Relaxed crystal structures

Ti2CrC2N (P-3m1), relaxed in r2SCAN:
{"group": "P-3m1", "cell": {"a": 3.018, "c": 7.234}, "sites": [["Cr", "1a", 0, 0, 0], ["C", "2d", "1/3", "2/3", 0.1626], ["Ti", "2d", "1/3", "2/3", 0.6783], ["N", "1b", 0, 0, 0.5]]}

NiTi3N4 (Pm-3m), relaxed in r2SCAN:
{"group": "Pm-3m", "cell": {"a": 4.206}, "sites": [["Ni", "1a", 0, 0, 0], ["Ti", "3c", 0, 0.5, 0.5], ["N", "1b", 0.5, 0.5, 0.5], ["N", "3d", 0.5, 0, 0]]}
